Relaxed point defects in Ag2SrSiS4 (I-42m)

Each is one defect in a periodic cell, named by the atoms that it adds and removes. Nearby atoms may have rearranged, and its site needn't be the most stable one. Unless it was free, the lattice is the bulk crystal's, which may come from another functional.

Ag in place of one S atom (Ag13S23Si6Sr6, charge -2, atomic moments summing to 0.6 μB), loosely relaxed in r2SCAN+rVV10:
48
Lattice="-6.757 0 7.5477 -6.757 0 -7.5477 -3.3785 -10.1355 -3.7738" pbc="T T T"
Ag -8.724 -8.7 -8.653
Sr -6.897 -0.147 -7.426
Ag -7.07 -9.73 -6.604
Ag -9.749 -7.067 -6.566
S -11.499 -8.987 -6.431
S -8.968 -4.574 -6.363
Ag -6.724 -3.442 -5.376
Ag -13.495 -10.123 -5.316
S -12.128 -5.622 -5.104
S -8.006 -8.048 -4.869
S -5.478 -5.564 -4.944
S -8.342 -1.566 -4.877
Si -6.98 -0.121 -4.042
Sr -10.101 -10.105 -3.872
Si -6.711 -6.823 -3.752
Si -13.376 -6.746 -3.809
Sr -10.255 -3.506 -3.763
Sr -3.481 -3.131 -3.741
S -12.044 -7.932 -2.672
S -14.605 -5.432 -2.659
S -5.374 -8.006 -2.585
S -5.702 -1.258 -2.644
S -7.964 -5.59 -2.534
Ag -6.892 -3.39 -2.247
Ag -6.762 -10.086 -1.982
Ag -13.252 -10.057 -1.746
Ag -3.254 -6.48 -1.736
Ag -10.095 -6.668 -1.513
S -4.688 -4.5 -1.242
S -2.222 -2.006 -1.226
S -8.821 -8.833 -1.118
S -11.404 -4.547 -1.127
S -8.89 -2.14 -1.105
Sr -6.563 -6.835 -0.015
Sr -13.357 -6.598 -0.035
Si -3.409 -3.3 -0.03
Si -10.031 -10.125 0.054
Si -10.171 -3.315 0.091
S -4.716 -2.082 1.115
S -11.429 -2.02 1.22
S -11.268 -8.946 1.309
S -8.956 -4.53 1.342
Ag -9.995 -6.788 1.574
Ag -6.682 -3.516 2.146
S -7.8 -1.258 2.551
S -7.989 -8.01 2.726
S -5.412 -1.248 5.004
Ag -6.912 -3.201 5.276

Ag in place of one Sr atom (Ag13S24Si6Sr5, charge -1), loosely relaxed in r2SCAN+rVV10:
48
Lattice="-6.757 0 7.5477 -6.757 0 -7.5477 -3.3785 -10.1355 -3.7738" pbc="T T T"
S -8.843 -8.821 -8.665
Sr -6.77 -6.741 -7.563
Si -10.083 -10.081 -7.514
S -11.427 -8.899 -6.354
S -8.898 -4.577 -6.366
Ag -10.151 -6.759 -6.008
Ag -6.548 -9.988 -5.237
Ag -6.788 -3.426 -5.159
S -5.499 -5.518 -4.955
S -12.243 -5.413 -4.996
S -8.037 -7.945 -4.922
S -7.963 -1.264 -4.855
Sr -10.142 -10.072 -3.787
Si -13.495 -6.701 -3.849
Sr -10.143 -3.288 -3.788
Si -6.794 -6.7 -3.731
S -12.233 -7.898 -2.633
S -14.783 -5.498 -2.636
S -8.05 -5.394 -2.603
S -5.574 -7.898 -2.502
S -5.424 -1.139 -2.523
Ag -13.429 -3.421 -2.432
Ag -13.61 -10.001 -2.276
Ag -6.715 -3.271 -2.164
Ag -3.386 -6.78 -1.615
Ag -10.066 -6.759 -1.523
Ag -10.264 -0.022 -1.488
S -2.184 -2.154 -1.271
S -8.848 -8.929 -1.248
S -11.384 -4.601 -1.187
S -4.651 -4.624 -1.192
S -8.913 -2.105 -1.188
Si -10.176 -10.084 -0.049
Sr -6.774 -6.72 0.009
Si -10.132 -3.365 0.01
Si -3.41 -3.368 -0.017
Ag -13.53 -1.673 -0.024
S -11.455 -8.781 1.012
S -4.626 -2.073 1.148
S -8.886 -4.603 1.193
S -11.368 -2.126 1.228
Ag -3.127 -0.051 1.449
Ag -10.096 -6.8 1.637
Ag -6.769 -3.284 2.151
S -7.969 -7.95 2.531
S -8.077 -1.183 2.538
Sr -10.15 -3.382 3.756
S -5.554 -1.209 4.911

Sr in place of one S atom (Ag12S23Si6Sr7, charge +2), loosely relaxed in r2SCAN+rVV10:
48
Lattice="-6.757 0 7.5477 -6.757 0 -7.5477 -3.3785 -10.1355 -3.7738" pbc="T T T"
Ag -9.505 -7.877 -8.988
Si -10.207 -9.89 -7.727
Sr -6.692 -6.216 -7.442
Ag -13.616 -9.962 -6.51
S -11.468 -8.744 -6.384
S -8.971 -4.517 -6.323
Ag -10.175 -6.658 -6.1
Ag -6.756 -3.28 -5.155
S -7.912 -7.939 -5.092
S -8.068 -1.17 -4.993
S -5.474 -5.403 -4.932
Ag -6.779 -10.129 -4.814
S -12.422 -5.523 -4.775
Sr -10.096 -10.049 -3.855
Si -6.725 -6.703 -3.778
Sr -10.169 -3.335 -3.805
Ag -13.482 -10.126 -3.732
Si -13.699 -6.82 -3.673
Sr -3.374 -3.666 -3.737
S -8.055 -5.483 -2.653
S -5.582 -1.053 -2.716
S -5.437 -7.915 -2.587
S -12.433 -8.065 -2.467
S -15.075 -5.802 -2.391
Ag -13.631 -3.446 -2.115
Ag -6.8 -10.024 -1.953
Ag -6.712 -3.309 -2.05
Ag -10.215 -6.632 -1.62
S -2.228 -2.165 -1.322
S -8.948 -8.789 -1.248
S -4.685 -4.656 -1.199
S -11.431 -4.469 -1.215
S -8.9 -2.025 -1.245
Sr -13.693 -9.935 -0.522
Si -10.143 -10.095 -0.064
Sr -0.15 -0.073 -0.088
Sr -6.761 -6.582 -0.038
Si -3.495 -3.362 -0.043
Si -10.132 -3.248 -0.005
S -11.457 -8.884 1.124
S -8.912 -4.559 1.132
S -4.702 -2.065 1.127
S -11.346 -1.953 1.227
Ag -10.135 -6.741 1.507
Ag -6.743 -3.385 2.351
S -7.96 -1.237 2.484
S -8.114 -8.067 2.606
S -5.552 -1.21 4.924

Sr in place of one S atom (Ag12S23Si6Sr7, charge -2), relaxed in r2SCAN+rVV10:
48
Lattice="-6.757 0 7.5477 -6.757 0 -7.5477 -3.3785 -10.1355 -3.7738" pbc="T T T"
Ag -9.425 -8.004 -9.37
Si -10.386 -9.98 -8.026
Sr -6.926 -0.341 -7.506
Sr -6.957 -5.952 -7.426
Ag -9.85 -7.067 -6.956
S -11.714 -8.889 -6.662
S -9.289 -4.604 -6.207
S -7.855 -7.863 -5.188
Ag -6.807 -10.111 -5.054
Ag -6.768 -3.353 -5.061
Ag -13.534 -9.529 -4.953
S -8.337 -1.519 -4.968
S -12.394 -5.767 -4.931
S -5.498 -5.441 -4.861
Sr -10.088 -9.544 -4.242
Sr -10.373 -3.452 -3.776
Si -6.741 -6.781 -3.74
Sr -3.473 -3.482 -3.722
Si -13.733 -6.533 -3.478
S -5.618 -0.929 -2.848
S -5.481 -8.036 -2.583
S -8.052 -5.58 -2.617
Ag -13.4 -3.055 -2.308
S -12.505 -7.513 -2.078
Ag -6.587 -3.149 -1.963
Ag -10.101 -6.676 -1.523
S -8.905 -2.404 -1.451
S -9.037 -8.938 -1.305
S -4.758 -4.663 -1.25
S -11.457 -4.545 -1.125
S -2.357 -2.157 -1.148
Sr -13.851 -9.737 -0.846
Sr -6.731 -6.707 -0.089
Si -10.112 -3.385 -0.025
Si -3.664 -3.38 0.035
Ag -9.022 -0.818 0.689
S -4.985 -2.059 1.047
S -11.423 -8.915 1.197
S -8.889 -4.649 1.18
S -11.362 -2.158 1.292
Ag -10.219 -6.742 1.605
Ag -3.474 -0.007 1.651
Ag -6.73 -3.539 2.181
S -8.045 -1.459 2.971
S -8.522 -7.806 3.28
Si -6.733 -0.009 3.846
S -8.082 -5.018 5.049
S -5.31 -0.997 5.071

Sr in place of one S atom (Ag12S23Si6Sr7, charge +1, atomic moments summing to 0.5 μB), loosely relaxed in r2SCAN+rVV10:
48
Lattice="-6.757 0 7.5477 -6.757 0 -7.5477 -3.3785 -10.1355 -3.7738" pbc="T T T"
Ag -9.397 -7.834 -8.851
Si -10.235 -9.965 -7.815
Sr -6.767 -6.194 -7.421
Ag -13.651 -10.003 -6.584
S -11.495 -8.826 -6.438
Ag -10.009 -6.797 -6.301
S -8.997 -4.504 -6.269
Ag -6.71 -3.312 -5.16
S -7.917 -7.94 -4.962
S -8.154 -1.31 -4.972
S -12.323 -5.558 -4.865
S -5.464 -5.429 -4.895
Sr -10.136 -10.031 -3.865
Ag -13.536 -10.098 -3.801
Sr -10.192 -3.365 -3.782
Si -13.639 -6.771 -3.723
Si -6.71 -6.703 -3.696
Sr -3.372 -3.597 -3.722
S -5.583 -1.056 -2.72
S -8.031 -5.463 -2.583
S -12.408 -8.046 -2.509
S -5.399 -7.891 -2.509
S -14.976 -5.66 -2.489
Ag -13.615 -3.46 -2.307
Ag -6.792 -10.004 -1.992
Ag -6.686 -3.29 -2.046
Ag -10.207 -6.626 -1.561
S -2.212 -2.141 -1.261
S -8.967 -8.8 -1.222
S -4.657 -4.632 -1.193
S -11.436 -4.47 -1.175
S -8.913 -2.033 -1.234
Ag -3.481 -0.029 -1.089
Sr -13.756 -9.891 -0.589
Si -10.192 -10.09 -0.046
Sr -6.702 -6.59 -0.007
Si -10.13 -3.252 0.015
Si -3.488 -3.344 -0.008
Sr -0.208 -0.053 -0.001
S -11.508 -8.875 1.13
S -4.737 -2.051 1.134
S -8.913 -4.553 1.166
S -11.354 -1.935 1.222
Ag -10.142 -6.749 1.544
Ag -6.731 -3.411 2.276
S -7.992 -1.229 2.495
S -8.103 -8.039 2.609
S -5.612 -1.198 4.972

Sr in place of one S atom (Ag12S23Si6Sr7, charge -1, atomic moments summing to 0.5 μB), loosely relaxed in r2SCAN+rVV10:
48
Lattice="-6.757 0 7.5477 -6.757 0 -7.5477 -3.3785 -10.1355 -3.7738" pbc="T T T"
Ag -9.07 -8.242 -9.237
Si -10.305 -10.069 -7.985
Sr -6.963 -9.824 -7.577
Sr -6.737 -6.099 -7.49
Ag -9.678 -7.007 -6.968
S -11.526 -8.787 -6.634
S -9.088 -4.557 -6.322
Ag -13.49 -10.083 -5.967
Ag -6.74 -3.382 -5.223
S -7.865 -8.063 -5.047
S -8.315 -1.495 -5.035
S -12.277 -5.685 -4.904
S -5.488 -5.488 -4.905
Sr -10.544 -9.924 -3.926
Sr -3.399 -3.603 -3.768
Sr -10.237 -3.452 -3.807
Si -6.699 -6.837 -3.745
Si -13.626 -6.636 -3.589
Ag -13.878 -9.933 -3.254
S -8.035 -5.585 -2.652
S -5.781 -1.093 -2.714
S -5.351 -7.936 -2.54
S -12.439 -7.857 -2.249
Ag -6.706 -3.407 -2.137
Ag -10.211 -6.6 -1.573
Ag -6.712 -9.853 -1.404
S -8.98 -8.813 -1.318
S -4.683 -4.687 -1.263
S -8.857 -2.136 -1.275
S -2.4 -2.06 -1.309
S -11.396 -4.412 -1.159
Ag -3.894 -0.177 -0.434
Si -10.151 -10.044 -0.05
Sr -6.674 -6.625 -0.033
Si -3.571 -3.378 -0.043
Si -10.092 -3.243 0.025
Sr -0.314 -0.229 -0.004
S -8.825 -4.557 1.128
S -4.846 -2.106 1.105
S -11.322 -8.827 1.239
S -11.325 -2.072 1.352
Ag -10.109 -6.639 1.609
Ag -6.749 -3.443 2.194
S -8.061 -1.13 2.559
S -8.324 -7.878 3.011
S -5.517 -1.119 4.961
S -8.033 -5.242 5.061
Ag -6.764 -3.194 5.107

Sr in place of one Ag atom (Ag11S24Si6Sr7, charge +1), loosely relaxed in r2SCAN+rVV10:
48
Lattice="-6.757 0 7.5477 -6.757 0 -7.5477 -3.3785 -10.1355 -3.7738" pbc="T T T"
S -8.732 -9.094 -8.862
Sr -10.115 -6.748 -8.343
S -11.271 -8.8 -6.473
S -9.008 -4.704 -6.439
Ag -6.902 -3.443 -5.458
Ag -13.406 -10.044 -5.411
S -7.922 -7.949 -5.056
S -12.348 -5.602 -5.078
S -5.46 -5.456 -4.959
S -8.012 -1.252 -4.969
Ag -10.136 -6.773 -4.896
Si -13.568 -6.805 -3.797
Si -6.709 -6.713 -3.8
Sr -10.149 -3.286 -3.814
Si -6.685 -0.034 -3.826
S -12.25 -8.047 -2.677
S -8.054 -5.497 -2.685
S -5.487 -1.235 -2.576
S -5.486 -7.9 -2.527
S -14.765 -5.569 -2.542
Ag -13.515 -3.381 -2.269
Ag -6.924 -3.304 -2.268
Ag -6.694 -10.073 -2.208
Ag -10.141 -6.796 -1.789
Ag -3.371 -0.015 -1.573
S -8.915 -8.924 -1.26
S -11.344 -4.642 -1.292
S -4.784 -4.394 -1.263
S -8.924 -2.093 -1.202
S -2.103 -2.141 -1.2
Sr -13.221 -6.751 -0.025
Sr -7.068 -6.775 -0.021
Si -10.158 -3.396 -0.041
Si -3.426 -3.319 -0.028
Sr -13.505 -0.089 -0.031
Sr -6.747 -0.094 -0.035
S -11.465 -2.213 1.118
S -11.376 -8.903 1.171
S -8.882 -4.593 1.168
S -4.616 -2.07 1.207
Ag -10.019 -0.142 1.502
Ag -10.14 -6.739 1.605
Ag -6.687 -3.381 2.191
S -8.086 -8.053 2.603
S -8.006 -1.289 2.596
Sr -10.164 -3.3 3.738
Si -6.752 -0.018 3.756
S -5.479 -1.232 4.943

Si in place of one S atom (Ag12S23Si7Sr6, charge -2), loosely relaxed in r2SCAN+rVV10:
48
Lattice="-6.757 0 7.5477 -6.757 0 -7.5477 -3.3785 -10.1355 -3.7738" pbc="T T T"
Si -8.836 -8.841 -8.667
Sr -6.825 -0.089 -7.42
Ag -7.182 -9.455 -6.752
Ag -9.556 -7.23 -6.577
S -8.916 -4.633 -6.307
S -11.531 -9.007 -6.248
Ag -6.767 -3.454 -5.341
Ag -13.572 -10.134 -5.091
S -12.133 -5.52 -5.12
S -5.556 -5.635 -4.95
S -8.131 -1.387 -4.844
S -8.09 -8.148 -4.664
Si -13.399 -6.673 -3.887
Sr -10.177 -3.409 -3.783
Si -6.772 -6.852 -3.691
Sr -3.436 -3.277 -3.717
Si -6.845 -0.062 -3.706
S -12.13 -7.869 -2.68
S -5.46 -8.013 -2.501
S -7.993 -5.545 -2.517
S -5.615 -1.316 -2.426
Ag -6.784 -3.448 -2.178
Ag -13.62 -3.217 -2.133
Ag -13.549 -9.97 -1.916
Ag -3.144 -6.745 -1.705
Ag -10.082 -6.723 -1.531
S -4.555 -4.659 -1.222
S -11.386 -4.573 -1.213
S -2.204 -2.056 -1.174
S -8.91 -8.897 -1.115
S -8.93 -2.15 -1.104
Sr -13.436 -6.485 -0.166
Sr -6.593 -6.809 0.018
Si -3.358 -3.38 -0.001
Sr -6.779 -0.008 0.043
Si -10.169 -3.393 0.068
S -4.661 -2.15 1.165
S -11.395 -9.009 1.34
S -8.939 -4.642 1.259
S -11.438 -2.191 1.256
Ag -10.157 -6.83 1.603
Ag -3.388 -0.013 1.836
Ag -6.778 -3.428 2.151
S -7.97 -7.924 2.557
S -8.012 -1.234 2.581
Si -6.773 -0.017 3.834
S -7.909 -5.366 4.786
S -5.454 -1.235 4.968

Si in place of one S atom (Ag12S23Si7Sr6, charge -1, atomic moments summing to 0.6 μB), loosely relaxed in r2SCAN+rVV10:
48
Lattice="-6.757 0 7.5477 -6.757 0 -7.5477 -3.3785 -10.1355 -3.7738" pbc="T T T"
Si -8.798 -8.828 -8.505
Sr -6.851 -0.102 -7.48
Ag -7.118 -9.462 -6.661
Ag -9.74 -7.077 -6.465
S -11.475 -8.992 -6.277
S -8.895 -4.615 -6.317
Ag -6.726 -3.44 -5.294
S -12.146 -5.576 -5.112
S -5.533 -5.612 -4.96
S -8.127 -1.382 -4.896
S -8.086 -8.102 -4.74
Si -13.42 -6.712 -3.864
Sr -10.176 -3.426 -3.774
Si -6.755 -6.836 -3.715
Sr -3.43 -3.294 -3.721
Si -6.86 -0.145 -3.699
S -12.18 -7.922 -2.641
S -5.445 -8.033 -2.546
S -8.004 -5.574 -2.524
S -5.609 -1.359 -2.431
Ag -6.775 -3.496 -2.168
Ag -13.623 -3.25 -2.187
Ag -13.54 -10.021 -1.8
Ag -3.146 -6.815 -1.708
Ag -10.145 -6.706 -1.536
Ag -10.188 -0.005 -1.447
S -4.54 -4.696 -1.215
S -11.399 -4.541 -1.175
S -2.198 -2.059 -1.196
S -8.911 -8.873 -1.13
S -8.907 -2.128 -1.139
Sr -13.454 -6.454 -0.138
Sr -6.639 -6.823 -0.002
Si -3.352 -3.382 -0.021
Sr -6.759 -0.025 0.043
Si -10.156 -3.329 0.06
S -4.652 -2.165 1.164
S -11.427 -2.089 1.237
S -11.361 -8.975 1.334
S -8.937 -4.575 1.268
Ag -10.116 -6.779 1.548
Ag -3.431 -0.002 1.811
Ag -6.739 -3.439 2.181
S -7.992 -7.972 2.59
S -7.992 -1.227 2.579
Si -6.758 -0.005 3.826
S -7.94 -5.397 4.78
S -5.463 -1.251 4.951

Si in place of one Ag atom (Ag11S24Si7Sr6, charge +1), loosely relaxed in r2SCAN+rVV10:
48
Lattice="-6.757 0 7.5477 -6.757 0 -7.5477 -3.3785 -10.1355 -3.7738" pbc="T T T"
S -9.198 -8.538 -8.89
Si -10.291 -9.957 -7.646
Sr -6.723 -6.788 -7.493
S -11.476 -8.797 -6.359
S -8.86 -4.651 -6.382
Ag -10.12 -6.742 -5.593
Ag -6.837 -3.281 -5.418
Ag -6.697 -10.121 -5.308
S -8.112 -1.128 -5.06
S -5.618 -5.467 -5.007
S -8.008 -8.021 -4.85
S -12.266 -5.503 -4.857
Sr -10.181 -3.361 -3.811
Si -13.496 -6.794 -3.692
Si -6.818 -6.66 -3.719
S -5.489 -1.03 -2.812
S -8.021 -5.366 -2.557
S -12.278 -8.057 -2.499
Si -3.49 -6.79 -2.539
S -5.621 -7.912 -2.427
S -14.719 -5.559 -2.441
Ag -6.654 -3.21 -2.364
Ag -13.461 -3.345 -2.246
Ag -10.121 -6.73 -1.713
Ag -10.081 -0.056 -1.596
S -4.457 -4.905 -1.363
S -2.156 -2.19 -1.294
S -8.866 -8.859 -1.227
S -11.412 -4.638 -1.173
S -8.851 -2.19 -1.182
Si -3.332 -3.513 -0.112
Sr -6.773 -0.018 -0.053
Si -10.121 -10.082 -0.018
Si -10.142 -3.414 -0.001
Sr -6.853 -6.663 0.076
S -4.764 -2.339 0.935
S -11.448 -2.111 1.12
S -11.353 -8.851 1.201
S -8.96 -4.648 1.256
Ag -10.107 -0.075 1.441
Ag -3.579 -0.17 1.636
Ag -6.826 -3.418 2.216
Ag -10.155 -6.769 2.428
S -7.919 -8.009 2.569
S -7.977 -1.223 2.573
Sr -10.146 -3.268 3.672
S -5.453 -1.199 4.903
Sr -6.747 -0.076 7.435
